Relaxed surfaces of V3B4C3W2 (P-6m2)

Miller indices refer to the conventional cell with roughly a = 3.0 Å, c = 13.9 Å. A slab's termination, or an adsorbate's site, needn't be the most stable one. Unless it was free, the lattice is the bulk crystal's, which may come from another functional.

A (10-12) slab (20 B, 15 C, 15 V and 10 W atoms), relaxed in r2SCAN with the first 24 atoms held:
60
Lattice="2.9523 0 0 0 14.9135 0 0 0 27.7957" pbc="T T F"
C 0 5.411 11.939
V 0 1.083 12.174
B 0 11.136 12.214
W 1.476 3.801 12.259
V 1.476 9.448 12.505
B 1.476 14.277 12.453
C 0 7.969 12.872
W 1.476 6.437 13.22
B 0 14.015 13.265
C 1.476 1.977 13.407
V 1.476 12.284 13.54
B 0 10.582 13.826
C 1.476 4.535 14.341
V 1.476 0.206 14.575
B 1.476 10.259 14.616
W 0 2.925 14.66
V 0 8.571 14.907
B 0 13.401 14.855
C 1.476 7.092 15.274
W 0 5.56 15.622
B 1.476 13.139 15.667
C 0 1.101 15.809
V 0 11.407 15.942
B 1.476 9.705 16.228
B 1.476 1.082 7.665
V 0 2.724 7.733
B 0 0.641 8.269
C 1.476 3.746 8.558
V 1.476 13.976 8.852
B 0 12.328 9.025
B 1.476 11.878 9.625
V 1.476 1.922 9.838
W 0 4.682 9.837
C 1.476 6.2 9.795
B 0 0.195 10.028
V 0 10.273 10.235
C 1.476 8.87 10.42
W 0 7.344 10.808
B 1.476 14.852 10.854
C 0 2.852 11.002
V 0 13.166 11.148
B 1.476 11.473 11.406
C 0 3.667 16.714
W 1.476 2.06 17.031
V 0 14.229 17.048
B 0 9.378 17.062
V 1.476 7.71 17.24
B 1.476 12.563 17.422
C 0 6.23 17.666
W 1.476 4.693 17.991
B 0 12.149 18.083
C 1.476 0.188 18.248
V 1.476 10.483 18.249
B 0 8.94 18.865
C 1.476 2.817 19.122
W 0 1.206 19.249
B 1.476 8.438 19.417
V 0 6.765 19.541
C 1.476 5.426 20.121
W 0 3.981 20.258

A (10-13) slab (20 B, 15 C, 15 V and 10 W atoms), relaxed in r2SCAN with the first 22 atoms held:
60
Lattice="2.9523 0 0 1.4761 15.9718 0 0 0 26.439" pbc="T T F"
B 1.476 10.563 11.321
V 2.952 12.288 11.294
B 1.476 14.042 11.282
C 1.476 0.891 11.855
V 1.476 8.412 12.087
B 2.952 10.125 12.053
C 2.952 6.895 12.227
W 1.476 5.328 12.341
V 2.952 14.936 12.744
B 1.476 13.195 12.762
W 2.952 1.64 13.237
C 1.476 3.279 13.163
V 1.476 11.06 13.536
B 2.952 12.814 13.525
B 2.952 9.335 13.563
C 1.476 15.635 14.098
V 2.952 7.184 14.329
B 1.476 8.898 14.295
C 1.476 5.667 14.47
W 2.952 4.1 14.584
B 2.952 11.967 15.004
V 1.476 13.709 14.986
C 1.476 3.119 7.54
B 1.476 15.68 8.29
V 1.476 1.506 8.433
W 2.952 4.004 8.735
B 2.952 15.171 8.783
C 1.476 5.594 8.913
B 2.952 11.815 9.09
V 1.476 13.502 9.151
B 1.476 11.278 9.621
C 2.952 2.082 9.671
C 1.476 8.15 9.925
V 2.952 9.558 9.959
W 2.952 6.549 10.059
B 2.952 14.423 10.479
V 2.952 0.178 10.591
W 1.476 2.85 11.018
C 2.952 4.491 10.957
C 2.952 2.053 15.388
W 1.476 0.415 15.459
B 1.476 8.122 15.818
V 2.952 9.823 15.763
B 1.476 11.569 15.824
C 2.952 14.391 16.335
V 1.476 5.987 16.503
B 2.952 7.669 16.588
C 2.952 4.446 16.707
W 1.476 2.866 16.806
V 2.952 12.465 17.138
B 1.476 10.856 17.538
W 1.476 15.15 17.556
C 1.476 0.822 17.68
V 1.476 8.603 17.927
B 2.952 10.289 18.02
B 2.952 6.963 18.287
V 2.952 4.703 18.636
B 1.476 6.378 18.759
W 2.952 1.832 18.943
C 1.476 3.288 19.008

A (10-11) slab (20 B, 15 C, 15 V and 10 W atoms), relaxed in r2SCAN with the first 29 atoms held:
60
Lattice="2.9523 0 0 1.4761 14.2409 0 0 0 29.3945" pbc="T T F"
V 2.952 2.052 11.835
B 2.952 11.694 11.862
W 1.476 7.506 11.964
B 1.476 0.405 12.4
B 1.476 11.509 12.694
C 1.476 3.142 12.9
B 2.952 0.284 13.245
V 2.952 9.894 13.266
C 1.476 5.82 13.389
V 2.952 12.864 13.808
C 1.476 8.498 13.877
W 2.952 4.287 13.975
V 1.476 1.593 14.35
B 1.476 11.235 14.377
W 2.952 7.047 14.479
B 1.476 14.187 14.916
B 2.952 11.05 15.209
C 2.952 2.683 15.415
V 1.476 9.435 15.781
B 2.952 14.065 15.76
C 2.952 5.361 15.904
V 1.476 12.405 16.323
C 2.952 8.039 16.393
W 1.476 3.828 16.49
V 2.952 1.134 16.865
B 2.952 10.776 16.892
W 1.476 6.588 16.994
B 2.952 13.728 17.431
B 1.476 10.591 17.725
B 1.476 1.288 7.643
B 2.952 1.139 8.125
V 2.952 13.726 8.922
B 1.476 12.144 9.368
V 1.476 2.491 9.513
B 2.952 0.813 9.877
B 2.952 11.812 10.032
C 2.952 3.598 10.297
B 1.476 0.703 10.731
V 1.476 10.303 10.903
C 2.952 6.215 11.142
C 2.952 8.956 11.324
V 1.476 13.32 11.339
W 1.476 4.721 11.422
C 1.476 2.232 17.949
V 2.952 8.977 18.217
C 1.476 4.912 18.399
B 1.476 13.57 18.379
V 2.952 11.868 18.75
C 1.476 7.593 18.895
W 2.952 3.39 18.992
V 1.476 0.835 19.309
W 2.952 6.136 19.483
B 1.476 10.467 19.603
B 2.952 10.066 20.236
C 2.952 1.691 20.469
V 1.476 8.436 20.647
C 2.952 4.463 20.933
W 1.476 2.889 21.309
C 2.952 7.217 21.453
W 1.476 5.811 21.83

A (10-15) slab (24 B, 18 C, 18 V and 12 W atoms), relaxed in r2SCAN with the first 24 atoms held:
72
Lattice="2.9523 0 0 1.4761 18.9655 0 0 0 25.2173" pbc="T T F"
W 1.476 3.338 11.149
W 1.476 18.508 11.147
C 2.952 4.887 11.41
B 1.476 8.666 11.396
C 1.476 1.153 11.463
B 2.952 12.606 11.53
C 1.476 16.384 11.517
V 1.476 6.395 11.632
V 2.952 10.349 11.778
V 1.476 14.302 11.924
B 2.952 8.068 12.004
B 1.476 12.055 12.181
W 2.952 1.615 13.038
W 2.952 16.785 13.036
C 1.476 3.164 13.298
B 2.952 6.943 13.285
B 1.476 10.882 13.419
C 2.952 14.661 13.405
C 1.476 18.395 13.352
V 2.952 4.672 13.52
V 1.476 8.625 13.667
V 2.952 12.579 13.813
B 1.476 6.344 13.893
B 2.952 10.332 14.07
W 2.952 2.944 7.485
C 2.952 8.307 7.518
W 1.476 6.864 7.623
B 1.476 12.189 7.62
C 2.952 0.86 7.686
C 1.476 4.538 7.733
B 2.952 16.187 7.766
V 1.476 9.769 7.926
B 2.952 11.526 7.99
V 2.952 13.823 8.074
B 1.476 15.557 8.145
V 1.476 17.919 8.277
W 1.476 1.237 9.244
W 2.952 5.031 9.284
B 2.952 10.444 9.465
C 2.952 2.864 9.565
C 1.476 6.647 9.564
B 1.476 14.383 9.59
C 2.952 18.111 9.636
V 2.952 8.177 9.753
V 1.476 12.111 9.895
B 1.476 9.835 10.11
V 2.952 16.018 10.101
B 2.952 13.795 10.265
W 1.476 15.077 14.913
W 2.952 18.845 14.932
C 2.952 1.434 15.203
B 1.476 5.221 15.192
C 2.952 16.696 15.225
B 2.952 9.136 15.295
C 1.476 12.936 15.251
V 1.476 2.975 15.361
V 2.952 6.893 15.545
B 2.952 4.599 15.836
V 1.476 10.905 15.767
B 1.476 8.594 16.006
W 2.952 13.278 16.673
W 1.476 17.127 16.789
C 1.476 14.933 17.042
V 2.952 1.155 17.133
C 2.952 11.248 17.249
C 2.952 18.622 17.154
B 2.952 3.491 17.305
V 1.476 5.213 17.36
V 2.952 9.253 17.429
B 1.476 7.531 17.526
B 1.476 2.797 17.631
B 2.952 6.837 17.837

A (20-23) slab (36 B, 27 C, 27 V and 18 W atoms), relaxed in r2SCAN with the first 52 atoms held:
108
Lattice="2.9523 0 0 1.4761 29.0499 0 0 0 28.4828" pbc="T T F"
W 1.476 4.278 11.741
C 1.476 17.418 11.804
V 2.952 1.562 11.881
B 2.952 14.54 11.9
C 2.952 8.482 12.008
V 1.476 12.837 12.317
B 1.476 25.771 12.323
B 2.952 28.922 12.302
W 1.476 6.984 12.482
C 1.476 20.043 12.522
B 2.952 11.165 12.743
V 2.952 24.113 12.753
C 1.476 2.555 13.037
W 2.952 18.466 12.974
V 1.476 15.749 13.114
B 1.476 28.728 13.133
C 1.476 22.669 13.241
B 2.952 14.059 13.535
V 2.952 27.025 13.55
B 1.476 10.909 13.556
W 2.952 21.171 13.715
C 1.476 5.181 13.755
V 2.952 9.25 13.986
B 1.476 25.353 13.976
W 2.952 3.603 14.207
V 1.476 0.887 14.347
C 2.952 16.743 14.27
B 1.476 13.865 14.366
C 1.476 7.807 14.474
V 2.952 12.162 14.783
B 2.952 25.096 14.789
B 1.476 28.247 14.768
W 2.952 6.309 14.948
C 2.952 19.368 14.988
B 1.476 10.49 15.209
V 1.476 23.438 15.219
W 1.476 17.791 15.44
C 2.952 1.88 15.503
V 2.952 15.074 15.58
B 2.952 28.053 15.599
C 2.952 21.994 15.707
B 2.952 10.234 16.022
B 1.476 13.384 16.001
V 1.476 26.35 16.016
C 2.952 4.506 16.221
W 1.476 20.496 16.181
B 2.952 24.678 16.442
V 1.476 8.575 16.452
W 1.476 2.928 16.673
C 1.476 16.068 16.736
V 2.952 0.212 16.813
B 2.952 13.19 16.832
B 1.476 1.196 7.65
B 2.952 1 8.115
B 2.952 15.373 8.622
V 1.476 17.017 8.551
V 2.952 28.328 8.753
B 1.476 26.711 9.052
B 1.476 14.984 9.261
C 2.952 18.105 9.288
V 1.476 2.225 9.624
B 2.952 26.319 9.683
B 2.952 0.512 9.827
V 2.952 13.458 9.982
B 1.476 11.824 10.291
C 2.952 20.652 10.317
V 1.476 24.744 10.423
C 2.952 3.251 10.508
W 1.476 19.144 10.486
B 1.476 0.32 10.665
V 2.952 16.399 10.709
C 2.952 23.366 10.727
B 2.952 11.425 10.93
B 1.476 14.693 11.051
V 1.476 27.698 11.123
W 1.476 21.877 11.237
B 2.952 26.037 11.488
C 2.952 5.783 11.561
V 1.476 9.864 11.671
C 2.952 7.144 16.946
V 1.476 11.423 17.149
B 1.476 24.423 17.3
W 1.476 5.642 17.392
C 1.476 18.704 17.434
B 2.952 27.633 17.383
V 2.952 22.773 17.615
B 2.952 9.96 17.895
W 2.952 17.135 17.887
C 1.476 1.164 17.998
V 1.476 14.569 17.975
B 1.476 27.272 18.077
C 1.476 21.334 18.164
V 2.952 25.63 18.387
B 1.476 9.513 18.509
W 2.952 19.829 18.62
C 1.476 3.853 18.686
V 2.952 7.842 18.78
W 2.952 2.249 18.932
B 1.476 24.135 19.129
C 2.952 15.309 19.205
C 1.476 6.547 19.458
W 2.952 5.111 19.71
B 2.952 23.682 19.722
C 2.952 18.032 19.917
V 1.476 22.02 19.987
W 1.476 16.431 20.148
C 2.952 20.734 20.681
W 1.476 19.301 20.929

A (1 1 -2 10) slab (44 B, 33 C, 33 V and 22 W atoms), relaxed in r2SCAN:
132
Lattice="5.1135 0 0 0 20.351 0 0 0 25.2167" pbc="T T F"
C 4.208 5.647 7.398
B 0.793 9.732 7.386
B 4.26 9.74 7.411
V 4.993 7.49 7.502
C 4.231 1.684 7.649
V 5.089 11.81 7.62
B 4.282 14.01 7.579
B 0.8 14.057 7.6
C 4.403 18.096 7.572
W 3.471 19.995 7.706
W 3.481 3.799 7.813
V 0.04 16.163 7.91
B 1.674 8.551 8.208
B 3.368 8.583 8.265
C 1.695 4.46 8.394
B 1.684 12.839 8.383
B 3.384 12.869 8.416
V 2.572 6.422 8.454
V 2.533 10.705 8.49
C 1.727 16.875 8.562
W 0.948 18.864 8.6
C 1.767 0.497 8.677
W 0.833 2.516 8.698
V 2.485 14.981 8.758
V 0.059 5.387 9.359
B 0.845 7.53 9.417
B 4.23 7.564 9.474
V 5.087 9.658 9.545
W 3.424 17.792 9.541
C 4.279 3.503 9.599
B 0.843 11.803 9.575
B 4.227 11.785 9.563
C 4.287 15.836 9.599
C 4.291 19.821 9.59
W 3.411 1.505 9.681
V 0.004 13.838 9.748
V 2.535 4.332 10.473
B 1.694 6.473 10.493
B 3.402 6.45 10.47
V 2.53 8.577 10.53
C 1.701 2.407 10.605
B 1.686 10.671 10.559
B 3.391 10.696 10.587
C 1.739 14.738 10.597
W 0.879 16.717 10.589
C 1.715 18.737 10.62
W 0.889 0.414 10.654
V 2.526 12.783 10.678
V 0.015 3.259 11.482
B 0.846 5.379 11.505
B 4.253 5.399 11.526
C 4.271 1.34 11.617
V 5.096 7.512 11.572
B 0.838 9.626 11.625
B 4.238 9.612 11.617
C 4.269 13.662 11.613
W 3.445 15.653 11.573
C 4.28 17.683 11.608
V 5.109 11.724 11.694
W 3.426 19.701 11.65
V 2.542 2.2 12.521
C 1.72 0.262 12.622
B 1.69 4.332 12.585
B 3.395 4.312 12.558
V 2.545 6.432 12.608
B 1.69 8.532 12.631
C 1.72 12.602 12.594
W 0.867 14.575 12.571
C 1.747 16.607 12.608
W 0.867 18.64 12.646
B 3.395 8.552 12.659
V 2.542 10.664 12.696
V 5.109 1.14 13.522
B 0.838 3.238 13.591
B 4.238 3.251 13.6
V 5.096 5.352 13.645
C 4.271 11.524 13.6
W 3.426 13.514 13.566
C 4.28 15.532 13.608
W 3.445 17.562 13.643
C 4.269 19.553 13.604
B 0.846 7.485 13.712
B 4.253 7.465 13.691
V 0.015 9.605 13.735
V 2.526 0.081 14.539
B 3.391 2.167 14.63
C 1.701 10.457 14.611
W 0.889 12.449 14.563
C 1.715 14.478 14.597
W 0.879 16.498 14.628
C 1.739 18.476 14.619
B 1.686 2.193 14.658
V 2.53 4.286 14.687
B 1.694 6.391 14.724
B 3.402 6.414 14.746
V 2.535 8.532 14.744
W 3.411 11.359 15.536
V 0.004 19.377 15.469
B 0.843 1.061 15.641
C 4.279 9.361 15.617
C 4.291 13.393 15.626
C 4.287 17.379 15.618
B 4.227 1.078 15.654
V 5.087 3.206 15.672
B 4.23 5.299 15.742
W 3.424 15.423 15.676
B 0.845 5.334 15.799
V 0.059 7.477 15.858
W 0.833 10.347 16.518
C 1.767 12.367 16.539
V 2.485 18.234 16.459
W 0.948 14.351 16.617
V 2.533 2.159 16.726
C 1.727 16.34 16.654
B 1.684 0.025 16.834
V 2.572 6.442 16.763
C 1.695 8.404 16.823
B 3.384 20.346 16.8
B 1.674 4.313 17.009
B 3.368 4.281 16.952
V 0.04 17.052 17.307
W 3.481 9.064 17.404
W 3.471 13.22 17.511
V 5.089 1.054 17.597
C 4.231 11.179 17.567
C 4.403 15.118 17.645
B 0.8 19.157 17.617
B 4.282 19.205 17.637
V 4.993 5.374 17.715
B 0.793 3.131 17.83
B 4.26 3.124 17.806
C 4.208 7.217 17.819
